Relaxed structures from a DFT study of Pt on Se's site in free-standing monolayer 1T-PtSe2

They can include metastable forms and reference structures, such as a clean host or a free molecule. Learned potentials proposed many of the starting structures, and made any amorphous part.

A slab (Pt26Se49, charge +2), relaxed in r2SCAN+rVV10:
75
Lattice="18.4222 0 0 -9.2111 15.9541 0 0 0 19" pbc="T T F"
Se 1.849 1.06 8.1
Se 16.588 1.06 8.101
Se 0.007 4.251 8.101
Se 3.709 4.262 8.142
Se 14.726 4.26 8.142
Se 9.218 13.803 8.142
Se 5.533 1.071 8.159
Se 9.219 1.075 8.189
Se 12.905 1.07 8.161
Se 7.381 4.259 8.222
Se 11.055 4.256 8.222
Se -1.845 7.434 8.161
Se 1.858 7.434 8.163
Se 5.542 7.444 8.225
Se 12.893 7.441 8.221
Se -3.691 10.623 8.188
Se 0.009 10.623 8.169
Se 3.707 10.624 8.193
Se 7.378 10.625 8.225
Se 11.056 10.623 8.221
Se -5.529 13.817 8.159
Se -1.841 13.826 8.168
Se 1.858 13.827 8.169
Se 5.546 13.82 8.163
Se 9.217 7.442 8.252
Pt 0.008 0.006 9.406
Pt -1.828 3.183 9.406
Pt 1.841 3.182 9.405
Pt 3.68 0.003 9.461
Pt 7.367 0.003 9.501
Pt 11.07 0.003 9.501
Pt 14.759 0.005 9.464
Pt 5.513 3.19 9.512
Pt 12.923 3.188 9.514
Pt -3.67 6.358 9.513
Pt 0.006 6.363 9.464
Pt 3.683 6.359 9.515
Pt -1.836 9.557 9.501
Pt 1.852 9.557 9.503
Pt -7.374 12.775 9.512
Pt -3.688 12.763 9.5
Pt 0.009 12.759 9.49
Pt 3.705 12.765 9.503
Pt 7.389 12.777 9.515
Pt 9.217 3.183 9.554
Pt 7.371 6.375 9.573
Pt 11.065 6.374 9.57
Pt -5.517 9.57 9.552
Pt 5.531 9.571 9.559
Pt 9.218 9.574 9.572
Pt 0.007 2.124 10.824
Se 3.63 2.118 10.798
Se 14.807 2.12 10.801
Se -1.802 5.263 10.8
Se 1.814 5.262 10.801
Se 0.007 8.479 10.821
Se -1.836 11.695 10.825
Se 1.853 11.696 10.827
Se -7.387 14.942 10.799
Se -3.7 14.899 10.819
Se 0.007 14.888 10.826
Se 3.715 14.901 10.822
Se 7.404 14.944 10.802
Se 7.353 2.118 10.852
Se 11.081 2.118 10.853
Se 5.512 5.301 10.868
Se 9.218 5.307 10.896
Se 12.924 5.302 10.867
Se -3.662 8.489 10.852
Se 3.677 8.488 10.856
Se 7.372 8.508 10.9
Se 11.067 8.508 10.895
Se -5.526 11.716 10.851
Se 5.542 11.719 10.856
Se 9.22 11.721 10.869

A slab (Pt26Se49, charge +2, net moment 2 μB), relaxed in r2SCAN+rVV10:
75
Lattice="18.4222 0 0 -9.2111 15.9541 0 0 0 19" pbc="T T F"
Se 1.835 1.068 8.088
Se 16.573 1.069 8.09
Se -0.007 4.259 8.091
Se 3.697 4.27 8.137
Se 14.712 4.27 8.139
Se 9.205 13.808 8.135
Se 5.519 1.082 8.154
Se 9.205 1.089 8.189
Se 12.889 1.081 8.155
Se 7.37 4.27 8.23
Se 11.041 4.269 8.231
Se -1.861 7.442 8.157
Se 1.847 7.442 8.156
Se 5.534 7.449 8.23
Se 12.877 7.449 8.231
Se -3.709 10.629 8.189
Se -0.007 10.632 8.164
Se 3.697 10.629 8.188
Se 7.369 10.628 8.229
Se 11.042 10.627 8.229
Se -5.546 13.825 8.153
Se -1.857 13.836 8.163
Se 1.842 13.835 8.163
Se 5.532 13.825 8.154
Se 9.206 7.448 8.27
Pt -0.007 0.014 9.392
Pt -1.839 3.189 9.396
Pt 1.827 3.19 9.395
Pt 3.665 0.012 9.451
Pt 7.352 0.014 9.495
Pt 11.056 0.013 9.497
Pt 14.744 0.012 9.453
Pt 5.498 3.198 9.511
Pt 12.912 3.196 9.514
Pt -0.007 6.371 9.455
Pt 3.669 6.365 9.512
Pt 14.741 6.365 9.514
Pt -1.852 9.565 9.498
Pt 1.839 9.564 9.496
Pt -3.704 12.771 9.495
Pt -0.008 12.768 9.486
Pt 3.69 12.771 9.495
Pt 7.376 12.786 9.51
Pt 11.033 12.785 9.51
Pt 9.205 3.192 9.562
Pt 7.357 6.382 9.587
Pt 11.054 6.381 9.588
Pt -5.531 9.577 9.562
Pt 5.518 9.578 9.562
Pt 9.205 9.583 9.586
Pt -0.005 2.129 10.813
Se 3.611 2.125 10.791
Se 14.799 2.124 10.793
Se -1.81 5.267 10.794
Se 1.798 5.268 10.792
Se -0.006 8.487 10.815
Se -1.852 11.704 10.821
Se 1.837 11.704 10.82
Se -3.716 14.909 10.812
Se -0.008 14.898 10.821
Se 3.701 14.908 10.813
Se -7.404 14.955 10.789
Se 7.391 14.955 10.79
Se 7.338 2.125 10.853
Se 11.072 2.124 10.854
Se 5.493 5.306 10.873
Se 9.205 5.313 10.912
Se 12.918 5.305 10.874
Se -3.673 8.495 10.854
Se 3.66 8.495 10.852
Se 7.355 8.517 10.91
Se 11.055 8.517 10.911
Se -5.541 11.728 10.852
Se 5.527 11.729 10.851
Se 9.205 11.736 10.872

A slab (Pt26Se49, charge +1, net moment 1 μB), relaxed in r2SCAN+rVV10:
75
Lattice="18.4222 0 0 -9.2111 15.9541 0 0 0 19" pbc="T T F"
Se 1.838 1.065 8.125
Se 16.582 1.072 8.134
Se -0.007 4.256 8.131
Se 5.524 1.07 8.167
Se 9.208 1.074 8.19
Se 12.895 1.073 8.175
Se 3.692 4.265 8.152
Se 7.365 4.259 8.211
Se 11.044 4.256 8.212
Se 14.717 4.267 8.161
Se -1.857 7.447 8.174
Se 1.838 7.444 8.172
Se 9.196 7.445 8.228
Se 12.879 7.446 8.21
Se 5.518 7.45 8.214
Se -3.702 10.63 8.19
Se -0.008 10.636 8.178
Se 3.684 10.637 8.191
Se 7.357 10.638 8.213
Se 11.04 10.628 8.208
Se -5.537 13.82 8.168
Se -1.85 13.829 8.178
Se 1.841 13.832 8.177
Se 5.529 13.834 8.173
Se 9.206 13.813 8.154
Pt 0.002 0.012 9.432
Pt -1.836 3.192 9.439
Pt 1.83 3.186 9.43
Pt 3.676 0.003 9.472
Pt 7.363 0.006 9.504
Pt 11.059 0.007 9.506
Pt 14.75 0.013 9.484
Pt 5.504 3.191 9.51
Pt 9.207 3.189 9.539
Pt 12.91 3.194 9.516
Pt -0.007 6.375 9.481
Pt 3.666 6.366 9.514
Pt 11.047 6.38 9.545
Pt 14.738 6.373 9.513
Pt -1.847 9.572 9.508
Pt 1.839 9.569 9.506
Pt 5.516 9.579 9.543
Pt 9.2 9.578 9.547
Pt 12.889 9.573 9.535
Pt -3.691 12.765 9.505
Pt 0 12.767 9.502
Pt 3.69 12.773 9.505
Pt 7.375 12.786 9.514
Pt 11.042 12.775 9.507
Pt 7.354 6.38 9.551
Se 3.629 2.12 10.807
Se 7.351 2.126 10.845
Se 11.068 2.126 10.847
Se 14.79 2.129 10.816
Se -1.818 5.284 10.813
Se 1.805 5.273 10.812
Se -3.677 8.505 10.845
Se 0 8.497 10.827
Se 3.67 8.497 10.849
Se -5.531 11.714 10.842
Se -1.839 11.704 10.832
Se 1.848 11.704 10.831
Se 5.533 11.722 10.848
Se -7.387 14.935 10.806
Se -3.696 14.9 10.822
Se 0.004 14.897 10.831
Se 3.703 14.905 10.827
Se 7.396 14.945 10.814
Pt 0.001 2.128 10.851
Se 5.502 5.306 10.856
Se 9.205 5.316 10.873
Se 12.906 5.315 10.852
Se 7.359 8.513 10.875
Se 11.05 8.512 10.869
Se 9.211 11.721 10.852

A slab (Pt26Se49), relaxed in r2SCAN+rVV10:
75
Lattice="18.4222 0 0 -9.2111 15.9541 0 0 0 19" pbc="T T F"
Se 1.838 1.066 8.146
Se 16.58 1.066 8.146
Se -0.002 4.254 8.145
Se 5.526 1.066 8.184
Se 9.21 1.065 8.2
Se 12.895 1.066 8.185
Se 3.7 4.265 8.161
Se 7.37 4.253 8.204
Se 11.05 4.253 8.204
Se 14.72 4.265 8.162
Se -1.846 7.446 8.185
Se 1.844 7.446 8.184
Se 5.526 7.449 8.204
Se 9.211 7.446 8.209
Se 12.895 7.449 8.205
Se -3.688 10.636 8.201
Se -0.001 10.636 8.195
Se 3.686 10.636 8.201
Se 7.366 10.635 8.205
Se 11.055 10.636 8.206
Se -5.53 13.826 8.186
Se -1.844 13.828 8.196
Se 1.843 13.827 8.196
Se 5.528 13.826 8.187
Se 9.21 13.809 8.165
Pt -0.002 0.008 9.446
Pt -1.838 3.19 9.445
Pt 1.835 3.19 9.444
Pt 3.674 0.006 9.493
Pt 7.364 0.002 9.518
Pt 11.056 0.002 9.518
Pt 14.746 0.006 9.495
Pt 5.511 3.191 9.513
Pt 9.21 3.188 9.53
Pt 12.909 3.191 9.513
Pt -3.678 6.37 9.514
Pt -0.001 6.374 9.492
Pt 3.676 6.37 9.513
Pt 7.366 6.38 9.528
Pt 11.055 6.38 9.529
Pt -5.525 9.574 9.532
Pt -1.843 9.57 9.518
Pt 1.841 9.569 9.518
Pt 5.524 9.574 9.532
Pt 9.211 9.576 9.53
Pt -7.377 12.777 9.516
Pt -3.689 12.767 9.519
Pt -0.001 12.764 9.519
Pt 3.687 12.766 9.519
Pt 7.375 12.777 9.515
Se 3.635 2.126 10.818
Se 7.356 2.128 10.844
Se 11.064 2.127 10.844
Se 14.785 2.126 10.82
Se -1.817 5.28 10.819
Se 1.815 5.279 10.818
Se 5.515 5.312 10.843
Se 12.906 5.312 10.844
Se -3.679 8.5 10.845
Se -0.001 8.496 10.835
Se 3.677 8.499 10.845
Se -5.533 11.711 10.846
Se -1.845 11.7 10.843
Se 1.843 11.699 10.843
Se 5.532 11.71 10.846
Se 9.21 11.713 10.846
Se -7.392 14.935 10.82
Se -3.699 14.899 10.835
Se -0.001 14.893 10.842
Se 3.696 14.898 10.836
Se 7.39 14.934 10.82
Pt -0.002 2.13 10.854
Se 9.21 5.318 10.853
Se 7.368 8.509 10.854
Se 11.053 8.509 10.855

A slab (Pt26Se49), relaxed in HSE06:
75
Lattice="18.4601 0 0 -9.23 15.9869 0 0 0 19" pbc="T T F"
Se 1.84 1.068 8.152
Se 5.538 1.069 8.182
Se 9.23 1.069 8.197
Se 12.922 1.068 8.184
Se 16.618 1.068 8.153
Se -0.001 4.257 8.152
Se 3.705 4.271 8.161
Se 7.386 4.263 8.202
Se 11.074 4.262 8.203
Se 14.755 4.271 8.162
Se -1.849 7.46 8.183
Se 1.848 7.46 8.182
Se 5.538 7.464 8.203
Se 9.23 7.461 8.209
Se 12.922 7.463 8.203
Se -3.695 10.657 8.197
Se 0 10.657 8.192
Se 3.695 10.657 8.198
Se 7.382 10.658 8.205
Se 11.077 10.658 8.204
Se 9.23 13.84 8.164
Se -5.541 13.854 8.184
Se -1.847 13.856 8.192
Se 1.847 13.856 8.193
Se 5.54 13.854 8.185
Pt 0 0.007 9.432
Pt -1.84 3.194 9.431
Pt 1.84 3.194 9.43
Pt 3.683 0.006 9.47
Pt 7.38 0.002 9.492
Pt 11.079 0.002 9.493
Pt 14.777 0.005 9.472
Pt 5.523 3.197 9.489
Pt 9.23 3.195 9.507
Pt 12.937 3.197 9.49
Pt -3.684 6.383 9.49
Pt 0 6.385 9.47
Pt 3.684 6.383 9.489
Pt 7.381 6.394 9.506
Pt 11.079 6.394 9.506
Pt -5.536 9.594 9.508
Pt -1.846 9.589 9.492
Pt 1.846 9.588 9.492
Pt 5.536 9.594 9.508
Pt 9.23 9.596 9.508
Pt -7.391 12.803 9.492
Pt -3.696 12.792 9.493
Pt 0 12.79 9.494
Pt 3.695 12.792 9.494
Pt 7.391 12.803 9.492
Pt 0 2.132 10.848
Se 3.648 2.129 10.775
Se 7.371 2.132 10.797
Se 11.088 2.132 10.798
Se 14.812 2.129 10.777
Se -1.821 5.293 10.776
Se 1.821 5.293 10.775
Se 5.526 5.323 10.797
Se 9.23 5.329 10.808
Se 12.933 5.323 10.798
Se -3.686 8.516 10.797
Se 0 8.513 10.787
Se 3.685 8.516 10.797
Se 7.384 8.526 10.809
Se 11.076 8.527 10.809
Se -5.544 11.735 10.798
Se -1.848 11.723 10.794
Se 1.847 11.723 10.795
Se 5.544 11.735 10.799
Se 9.23 11.737 10.8
Se -3.704 14.928 10.787
Se -0.001 14.923 10.794
Se 3.703 14.928 10.789
Se -7.403 14.962 10.777
Se 7.403 14.962 10.778

A slab (Pt26Se49, charge -1, net moment 1 μB), relaxed in r2SCAN+rVV10:
75
Lattice="18.4222 0 0 -9.2111 15.9541 0 0 0 19" pbc="T T F"
Se 1.841 1.064 8.132
Se 16.583 1.065 8.138
Se 0 4.251 8.136
Se 3.706 4.268 8.149
Se 5.527 1.054 8.172
Se 9.206 1.074 8.199
Se 12.896 1.062 8.177
Se 7.374 4.249 8.196
Se 11.044 4.258 8.211
Se 14.712 4.27 8.152
Se -1.841 7.446 8.176
Se 1.843 7.45 8.185
Se 9.209 7.447 8.222
Se 5.522 7.455 8.203
Se 12.888 7.452 8.211
Se -3.696 10.636 8.198
Se -0.005 10.639 8.175
Se 3.686 10.636 8.209
Se 7.358 10.636 8.204
Se 11.06 10.635 8.198
Se -5.518 13.831 8.173
Se -1.856 13.835 8.185
Se 1.838 13.83 8.176
Se 5.524 13.825 8.187
Se 9.21 13.801 8.151
Pt 0.003 0.005 9.433
Pt -1.838 3.189 9.439
Pt 1.839 3.186 9.432
Pt 3.676 0.005 9.485
Pt 7.363 0.004 9.512
Pt 14.746 0.008 9.489
Pt 5.513 3.192 9.506
Pt 9.207 3.195 9.533
Pt 12.914 3.185 9.51
Pt -3.671 6.369 9.509
Pt -0.002 6.371 9.488
Pt 3.679 6.366 9.507
Pt 7.365 6.375 9.533
Pt 11.054 6.382 9.537
Pt -1.837 9.567 9.509
Pt 1.833 9.571 9.516
Pt 5.525 9.573 9.534
Pt 9.215 9.579 9.534
Pt 12.89 9.574 9.534
Pt -7.377 12.775 9.508
Pt -3.691 12.767 9.512
Pt 0.004 12.761 9.506
Pt 3.681 12.773 9.517
Pt 7.379 12.776 9.51
Pt 1.85 15.952 9.51
Pt 0.007 2.124 10.846
Se 3.635 2.126 10.808
Se 7.352 2.126 10.843
Se 11.072 2.123 10.842
Se 14.79 2.129 10.816
Se -1.817 5.273 10.815
Se 1.818 5.273 10.807
Se 5.514 5.318 10.843
Se 12.913 5.308 10.84
Se -3.671 8.496 10.841
Se -0.007 8.49 10.834
Se 3.685 8.491 10.844
Se -5.533 11.715 10.844
Se -1.84 11.699 10.829
Se 1.843 11.699 10.838
Se 5.542 11.708 10.846
Se 9.205 11.71 10.845
Se -7.392 14.935 10.809
Se -3.697 14.898 10.829
Se 0.002 14.889 10.83
Se 3.697 14.907 10.836
Se 7.396 14.935 10.809
Se 9.218 5.313 10.867
Se 7.363 8.512 10.858
Se 11.062 8.506 10.868

A slab (Pt26Se49, charge -1, net moment 1 μB), relaxed in r2SCAN+rVV10:
75
Lattice="18.4222 0 0 -9.2111 15.9541 0 0 0 19" pbc="T T F"
Se 1.843 1.063 8.132
Se 16.583 1.065 8.135
Se 0 4.251 8.134
Se 3.707 4.269 8.148
Se 14.71 4.271 8.15
Se 5.527 1.052 8.171
Se 9.207 1.072 8.199
Se 12.895 1.063 8.177
Se 7.375 4.248 8.195
Se 11.045 4.257 8.211
Se -1.842 7.446 8.176
Se 1.844 7.449 8.183
Se 9.21 7.446 8.223
Se 5.523 7.455 8.205
Se 12.889 7.452 8.211
Se -3.694 10.635 8.199
Se -0.007 10.638 8.176
Se 3.686 10.636 8.207
Se 7.36 10.635 8.207
Se 11.061 10.634 8.197
Se -5.517 13.833 8.171
Se -1.856 13.835 8.186
Se 1.837 13.832 8.176
Se 5.525 13.824 8.185
Se 9.21 13.8 8.151
Pt 0.003 0.004 9.431
Pt -1.836 3.188 9.437
Pt 1.84 3.186 9.43
Pt 3.677 0.005 9.485
Pt 7.362 0.004 9.513
Pt 14.747 0.007 9.488
Pt 5.513 3.192 9.505
Pt 9.208 3.196 9.533
Pt 12.913 3.186 9.509
Pt -3.672 6.369 9.509
Pt -0.001 6.371 9.486
Pt 3.678 6.367 9.507
Pt 7.366 6.373 9.533
Pt 11.054 6.381 9.538
Pt -1.837 9.568 9.51
Pt 1.834 9.571 9.515
Pt 5.523 9.575 9.534
Pt 9.217 9.579 9.534
Pt 12.89 9.573 9.534
Pt -7.377 12.775 9.507
Pt -3.691 12.767 9.513
Pt 0.005 12.761 9.507
Pt 3.682 12.772 9.516
Pt 7.379 12.776 9.51
Pt 1.85 15.952 9.51
Pt 0.01 2.123 10.845
Se 3.634 2.125 10.808
Se 7.352 2.128 10.842
Se 11.073 2.122 10.843
Se 14.79 2.128 10.812
Se -1.816 5.273 10.811
Se 1.818 5.273 10.806
Se 5.514 5.319 10.843
Se 12.914 5.308 10.84
Se -3.669 8.495 10.843
Se -0.007 8.49 10.833
Se 3.684 8.491 10.846
Se -5.535 11.714 10.843
Se -1.84 11.699 10.83
Se 1.844 11.699 10.837
Se 5.542 11.708 10.848
Se 9.203 11.71 10.845
Se -7.392 14.936 10.809
Se -3.697 14.898 10.83
Se 0.002 14.889 10.83
Se 3.698 14.906 10.835
Se 7.396 14.936 10.809
Se 9.217 5.314 10.868
Se 7.363 8.513 10.857
Se 11.06 8.506 10.868

A slab (Pt26Se49, charge -2), relaxed in r2SCAN+rVV10:
75
Lattice="18.4222 0 0 -9.2111 15.9541 0 0 0 19" pbc="T T F"
Se 1.828 1.072 8.116
Se 16.583 1.067 8.138
Se -0.001 4.251 8.138
Se 3.71 4.273 8.144
Se 14.715 4.268 8.148
Se 9.208 13.796 8.145
Se 5.53 1.054 8.166
Se 9.196 1.082 8.198
Se 12.896 1.056 8.165
Se 7.374 4.248 8.201
Se 11.035 4.265 8.215
Se -1.835 7.449 8.164
Se 9.212 7.445 8.232
Se 1.843 7.451 8.192
Se 5.52 7.463 8.195
Se 12.877 7.456 8.215
Se -3.708 10.64 8.198
Se -0.001 10.639 8.159
Se 3.685 10.636 8.218
Se 7.351 10.634 8.195
Se 11.062 10.636 8.201
Se -5.517 13.829 8.166
Se -1.866 13.841 8.179
Se 1.839 13.827 8.159
Se 5.522 13.824 8.192
Pt 0.006 0.005 9.426
Pt -1.841 3.19 9.442
Pt 1.841 3.184 9.426
Pt 3.678 0.004 9.478
Pt 7.359 0.007 9.511
Pt 14.745 0.011 9.49
Pt 5.517 3.19 9.505
Pt 9.204 3.199 9.537
Pt 12.923 3.177 9.506
Pt -3.659 6.365 9.506
Pt -0.006 6.371 9.49
Pt 3.687 6.365 9.506
Pt 7.367 6.374 9.538
Pt 11.053 6.382 9.544
Pt -1.827 9.564 9.501
Pt 1.829 9.573 9.518
Pt 5.531 9.57 9.537
Pt 9.217 9.578 9.538
Pt 12.885 9.575 9.537
Pt -7.372 12.772 9.506
Pt -3.695 12.769 9.511
Pt 0.012 12.757 9.495
Pt 3.677 12.775 9.519
Pt 7.385 12.77 9.507
Pt 1.857 15.945 9.501
Pt 0.007 2.124 10.844
Se 3.637 2.125 10.799
Se 11.081 2.116 10.833
Se 14.797 2.125 10.823
Se -1.81 5.268 10.823
Se 1.828 5.269 10.805
Se 5.516 5.318 10.846
Se 12.922 5.303 10.835
Se -3.66 8.491 10.832
Se -0.006 8.487 10.838
Se -1.831 11.694 10.817
Se 1.841 11.701 10.84
Se 9.206 11.709 10.846
Se -7.391 14.933 10.799
Se -3.693 14.895 10.833
Se 0.011 14.884 10.817
Se 3.7 14.907 10.838
Se 7.405 14.928 10.805
Se 7.355 2.121 10.851
Se 9.23 5.307 10.884
Se 3.699 8.483 10.85
Se 7.364 8.512 10.862
Se 11.073 8.498 10.883
Se -5.528 11.715 10.85
Se 5.557 11.701 10.851

A slab (Pt26Se49, charge -1, net moment 1 μB), relaxed in HSE06:
75
Lattice="18.4601 0 0 -9.23 15.9869 0 0 0 19" pbc="T T F"
Se 14.607 4.356 8.102
Se 1.856 1.06 8.189
Se 5.544 1.068 8.217
Se 9.23 1.078 8.231
Se 12.92 1.075 8.208
Se 16.636 1.07 8.185
Se 0.007 4.242 8.185
Se 3.735 4.285 8.178
Se 7.39 4.271 8.238
Se 11.055 4.273 8.235
Se -1.855 7.458 8.208
Se 1.855 7.457 8.21
Se 5.541 7.468 8.246
Se 12.903 7.474 8.236
Se 11.072 10.649 8.239
Se -3.702 10.652 8.232
Se 0.003 10.654 8.213
Se 3.7 10.653 8.229
Se 7.379 10.652 8.246
Se -5.537 13.849 8.218
Se 5.545 13.849 8.211
Se 9.233 13.808 8.179
Se -1.845 13.854 8.216
Se 1.851 13.855 8.213
Se 9.22 7.466 8.253
Pt 3.693 0 9.507
Pt 7.385 0 9.523
Pt 11.083 0.003 9.516
Pt 14.782 0.012 9.49
Pt -1.832 3.189 9.454
Pt 1.866 3.183 9.457
Pt 5.527 3.194 9.526
Pt 9.227 3.197 9.547
Pt 12.917 3.206 9.509
Pt -0.003 6.377 9.489
Pt 3.684 6.381 9.524
Pt 11.071 6.398 9.543
Pt 14.758 6.395 9.509
Pt -5.539 9.595 9.548
Pt -1.845 9.585 9.517
Pt 1.845 9.585 9.519
Pt -7.387 12.801 9.527
Pt -3.691 12.789 9.524
Pt 0.003 12.788 9.516
Pt 3.698 12.793 9.519
Pt 7.392 12.803 9.524
Pt -9.208 15.977 9.457
Pt 7.378 6.394 9.551
Pt 5.534 9.595 9.551
Pt 9.227 9.598 9.552
Se 3.658 2.121 10.809
Se 7.363 2.118 10.843
Se 11.087 2.118 10.839
Se 14.803 2.148 10.766
Se -1.843 5.291 10.766
Se 1.818 5.284 10.793
Se 5.522 5.318 10.835
Se 9.226 5.326 10.85
Se 12.929 5.325 10.819
Se -3.675 8.524 10.839
Se -0.002 8.511 10.81
Se 3.677 8.517 10.836
Se -5.536 11.748 10.844
Se -1.84 11.721 10.82
Se 1.847 11.723 10.82
Se 5.538 11.741 10.837
Se 9.232 11.743 10.836
Se -3.692 14.921 10.823
Se 0.005 14.918 10.82
Se 3.704 14.931 10.81
Se -7.392 14.956 10.81
Se 7.409 14.968 10.794
Pt 0.068 2.092 10.898
Se 7.379 8.529 10.857
Se 11.077 8.531 10.85

A slab (Pt26Se49), relaxed in HSE06:
75
Lattice="18.4601 0 0 -9.23 15.9869 0 0 0 19" pbc="T T F"
Se 1.843 1.068 8.152
Se 5.54 1.069 8.187
Se 9.231 1.07 8.202
Se 12.922 1.068 8.185
Se 16.62 1.067 8.151
Se 0.002 4.258 8.152
Se 3.708 4.271 8.167
Se 7.388 4.263 8.211
Se 11.074 4.263 8.21
Se 14.755 4.271 8.164
Se -1.848 7.459 8.186
Se 1.851 7.459 8.187
Se 5.54 7.462 8.212
Se 9.231 7.46 8.219
Se 12.922 7.462 8.21
Se -3.695 10.655 8.203
Se 0.001 10.656 8.196
Se 3.697 10.655 8.203
Se 7.384 10.655 8.212
Se 11.078 10.655 8.211
Se 9.231 13.838 8.166
Se -5.539 13.852 8.187
Se -1.846 13.855 8.196
Se 1.848 13.855 8.196
Se 5.542 13.852 8.186
Pt 0.001 0.007 9.432
Pt -1.838 3.193 9.43
Pt 1.84 3.193 9.432
Pt 3.684 0.005 9.473
Pt 7.382 0.001 9.497
Pt 11.081 0.001 9.496
Pt 14.778 0.004 9.472
Pt 5.524 3.196 9.496
Pt 9.231 3.195 9.515
Pt 12.938 3.196 9.494
Pt -3.683 6.382 9.494
Pt 0.001 6.384 9.472
Pt 3.685 6.382 9.496
Pt 7.382 6.393 9.517
Pt 11.08 6.393 9.516
Pt -5.535 9.593 9.515
Pt -1.845 9.587 9.496
Pt 1.847 9.587 9.497
Pt 5.537 9.593 9.516
Pt 9.231 9.595 9.517
Pt -7.39 12.802 9.496
Pt -3.694 12.791 9.497
Pt 0.001 12.789 9.497
Pt 3.697 12.791 9.497
Pt 7.392 12.802 9.495
Pt 0 2.131 10.849
Se 3.647 2.127 10.779
Se 7.372 2.13 10.804
Se 11.091 2.13 10.803
Se 14.814 2.127 10.777
Se -1.819 5.291 10.777
Se 1.82 5.291 10.779
Se 5.526 5.321 10.806
Se 9.232 5.327 10.819
Se 12.936 5.321 10.804
Se -3.683 8.515 10.803
Se 0.001 8.511 10.791
Se 3.686 8.515 10.804
Se 7.384 8.526 10.819
Se 11.078 8.526 10.819
Se -5.542 11.735 10.804
Se -1.846 11.722 10.798
Se 1.849 11.722 10.799
Se 5.545 11.735 10.804
Se 9.231 11.738 10.806
Se -3.703 14.927 10.791
Se 0.001 14.922 10.798
Se 3.705 14.928 10.79
Se -7.402 14.962 10.779
Se 7.404 14.962 10.778

A slab (Pt26Se49), relaxed in rev-vdW-DF2:
75
Lattice="18.5935 0 0 -9.2967 16.1024 0 0 0 19" pbc="T T F"
Se 1.857 1.074 8.139
Se 16.734 1.075 8.139
Se -0.001 4.294 8.138
Se 5.579 1.076 8.181
Se 9.297 1.077 8.2
Se 13.015 1.075 8.182
Se 3.732 4.302 8.16
Se 7.441 4.294 8.205
Se 11.152 4.294 8.206
Se 14.861 4.303 8.161
Se -1.863 7.515 8.182
Se 1.862 7.515 8.181
Se 5.58 7.518 8.206
Se 9.297 7.515 8.215
Se 13.013 7.518 8.207
Se -3.723 10.734 8.201
Se 0 10.734 8.194
Se 3.723 10.733 8.201
Se 7.436 10.732 8.207
Se 11.158 10.732 8.208
Se 9.297 13.94 8.164
Se -5.58 13.953 8.183
Se -1.86 13.956 8.195
Se 1.861 13.955 8.195
Se 5.58 13.954 8.184
Pt -0.001 0.011 9.444
Pt -1.852 3.217 9.443
Pt 1.851 3.218 9.442
Pt 3.709 0.006 9.489
Pt 7.433 0.002 9.517
Pt 11.16 0.002 9.518
Pt 14.883 0.006 9.491
Pt 5.561 3.22 9.512
Pt 9.296 3.218 9.534
Pt 13.031 3.22 9.513
Pt -3.71 6.428 9.513
Pt 0 6.433 9.489
Pt 3.71 6.428 9.512
Pt 7.434 6.439 9.534
Pt 11.159 6.439 9.535
Pt -5.576 9.663 9.536
Pt -1.859 9.658 9.518
Pt 1.859 9.657 9.517
Pt 5.576 9.663 9.536
Pt 9.297 9.665 9.536
Pt -7.445 12.897 9.515
Pt -3.723 12.885 9.518
Pt 0 12.882 9.52
Pt 3.723 12.884 9.519
Pt 7.445 12.896 9.515
Se 3.669 2.144 10.817
Se 7.423 2.147 10.846
Se 11.17 2.146 10.846
Se 14.923 2.144 10.819
Se -1.832 5.328 10.818
Se 1.831 5.328 10.817
Se 5.564 5.359 10.846
Se 13.029 5.359 10.847
Se -3.711 8.576 10.847
Se 0 8.573 10.835
Se 3.711 8.576 10.846
Se -5.584 11.821 10.848
Se -1.861 11.808 10.844
Se 1.861 11.807 10.844
Se 5.585 11.821 10.848
Se 9.297 11.825 10.848
Se -3.733 15.038 10.834
Se 0 15.031 10.843
Se 3.732 15.037 10.836
Se -7.459 15.075 10.819
Se 7.459 15.073 10.819
Pt -0.001 2.15 10.862
Se 9.297 5.366 10.86
Se 7.437 8.588 10.861
Se 11.157 8.588 10.861

A slab (Pt26Se49, charge -1, net moment 1 μB), relaxed in rev-vdW-DF2:
75
Lattice="18.5935 0 0 -9.2967 16.1024 0 0 0 19" pbc="T T F"
Se 1.849 1.079 8.13
Se 16.738 1.076 8.147
Se -0.001 4.289 8.147
Se 3.726 4.305 8.148
Se 9.291 13.944 8.149
Se 5.577 1.066 8.155
Se 9.294 1.08 8.18
Se 13.023 1.075 8.169
Se 7.441 4.286 8.181
Se 11.152 4.299 8.197
Se 14.866 4.299 8.153
Se -1.857 7.508 8.169
Se 1.861 7.512 8.182
Se 5.57 7.523 8.196
Se 9.3 7.513 8.206
Se 13.009 7.516 8.198
Se -3.726 10.734 8.181
Se -0.006 10.734 8.162
Se 3.721 10.733 8.196
Se 7.426 10.738 8.197
Se 11.165 10.736 8.182
Se -5.572 13.96 8.156
Se -1.868 13.96 8.171
Se 1.857 13.961 8.162
Se 5.581 13.955 8.183
Pt 0.003 0.006 9.442
Pt 1.855 3.215 9.441
Pt 3.711 0.004 9.474
Pt 7.432 0.007 9.495
Pt 14.883 0.006 9.492
Pt -1.851 3.215 9.455
Pt 5.564 3.217 9.493
Pt 9.295 3.224 9.518
Pt 13.037 3.215 9.502
Pt -3.703 6.425 9.502
Pt -0.001 6.43 9.492
Pt 3.71 6.425 9.505
Pt 7.439 6.431 9.518
Pt 11.156 6.441 9.527
Pt -1.852 9.655 9.496
Pt 1.854 9.659 9.508
Pt 5.573 9.665 9.526
Pt 9.306 9.666 9.518
Pt 13.012 9.662 9.519
Pt -7.442 12.896 9.494
Pt -3.727 12.884 9.495
Pt 0.008 12.877 9.491
Pt 3.718 12.888 9.509
Pt 7.447 12.898 9.506
Pt 1.869 16.1 9.496
Se 3.677 2.141 10.805
Se 7.425 2.148 10.828
Se 11.175 2.139 10.828
Se 14.919 2.149 10.823
Se -1.839 5.328 10.822
Se 1.84 5.323 10.819
Se 5.569 5.364 10.831
Se 13.039 5.354 10.835
Se -3.702 8.575 10.829
Se -0.007 8.573 10.829
Se 3.723 8.569 10.843
Se 7.437 8.588 10.839
Se -5.585 11.819 10.828
Se -1.856 11.807 10.812
Se 1.859 11.809 10.828
Se 5.596 11.815 10.844
Se 9.295 11.818 10.832
Se -3.728 15.034 10.812
Se 0.003 15.027 10.811
Se 3.728 15.043 10.829
Se -7.453 15.068 10.806
Se 7.466 15.068 10.82
Pt 0.012 2.14 10.87
Se 9.303 5.364 10.858
Se 11.162 8.584 10.859
